Computed properties of SrPbBaBN3 (I4/mmm)

SrPbBaBN3 was modelled from Sr2CaBN3 (P4/mmm; itself a constructed crystal) by replacing Ca by Ba, then replacing 50% of the Sr by Pb in an ordered pattern.

Method
VASP relaxed the cell in r2SCAN, with PBE PAW potentials (B, N, Sr_sv, Ba_sv_GW, Pb_d), a 520 eV cutoff, Gaussian smearing of 0.02 eV. That geometry also served for the hybrid HSE06 (VASP).

Computing times, on virtual CPUs of a shared Intel Xeon server
Method | k-points | One run
r2SCAN (VASP) | 4×4×4 | 5.3 min on 2 CPUs
r2SCAN+SOC (VASP) | 4×4×4 | 11 min on 8 CPUs
MN15 (VASP) | 3×3×3 | 8.6 min on 16 CPUs
HSE06 (VASP) | 3×3×3 | 5.8 min on 16 CPUs
One run is the wall time to compute the 14-atom cell from scratch, at fixed geometry with those k-points, plus any analysis of its bands, orbitals and charges, which differs between methods.

A machine-learned potential finds that this structure, once disturbed, distorts and gains at least 16 meV per atom. Spin-orbit coupling is left out of the properties listed below, though the crystal holds Pb. Optical values are for the mean permittivity over polarisations, from direct transitions, broadened by 0.1 eV or more, and lack excitons, local fields and phonons. They have a k-mesh of their own (6×6×6), which can leave them a few per cent off. For HSE06 they come from the transitions of r2SCAN, all moved by the difference between the direct gaps, which can jump by a few tenths of an eV where that gap changes its k-point or its bands. The onset of absorption is not the band gap. In tests on known crystals, it was typically 23% too low in PBEsol and 8% too low in r2SCAN, but 9% too high with the hybrid HSE06.

Properties
Method | Band gap (eV) | Formation energy (eV/atom) | Volume per atom (Å³) | Onset of strong absorption (10 per μm), in eV
r2SCAN | 0.36 | −0.707 | 19.03 | 1.77
HSE06 | 0.87 | n/a | n/a | 2.28

In r2SCAN the gap is indirect; the valence edge is mainly N p; the conduction edge is mainly Pb p. MN15 typically makes a semiconductor's gap 1.1 eV too wide. The hybrid MN15 in the program VASP disagrees on the band gap, giving 2.26 eV. r2SCAN+SOC in the program VASP disagrees on the band gap, giving 0.00 eV.

Stability
At 0 K, the machine-learned potential PET-MAD-S 1.6 finds it unstable, with imaginary vibration at the zone centre (down to 144i cm⁻¹).

Structure
The crystal is tetragonal (I4/mmm). Its primitive cell in extended XYZ format, in Å:
14
Lattice="-4.0249 4.0249 0 -4.0249 -4.0249 0 4.0249 0 8.2243" pbc="T T T"
B -2.012 -2.012 4.112
B -2.012 2.012 4.112
N 0 0 0
N -4.025 0 0
N -2.012 -2.012 2.764
N -2.012 2.012 2.764
N -2.012 -2.012 5.46
N -2.012 2.012 5.46
Ba -2.012 -2.012 0
Ba -2.012 2.012 0
Sr 0 0 2.455
Sr -4.025 0 5.77
Pb -4.025 0 2.26
Pb 0 0 5.964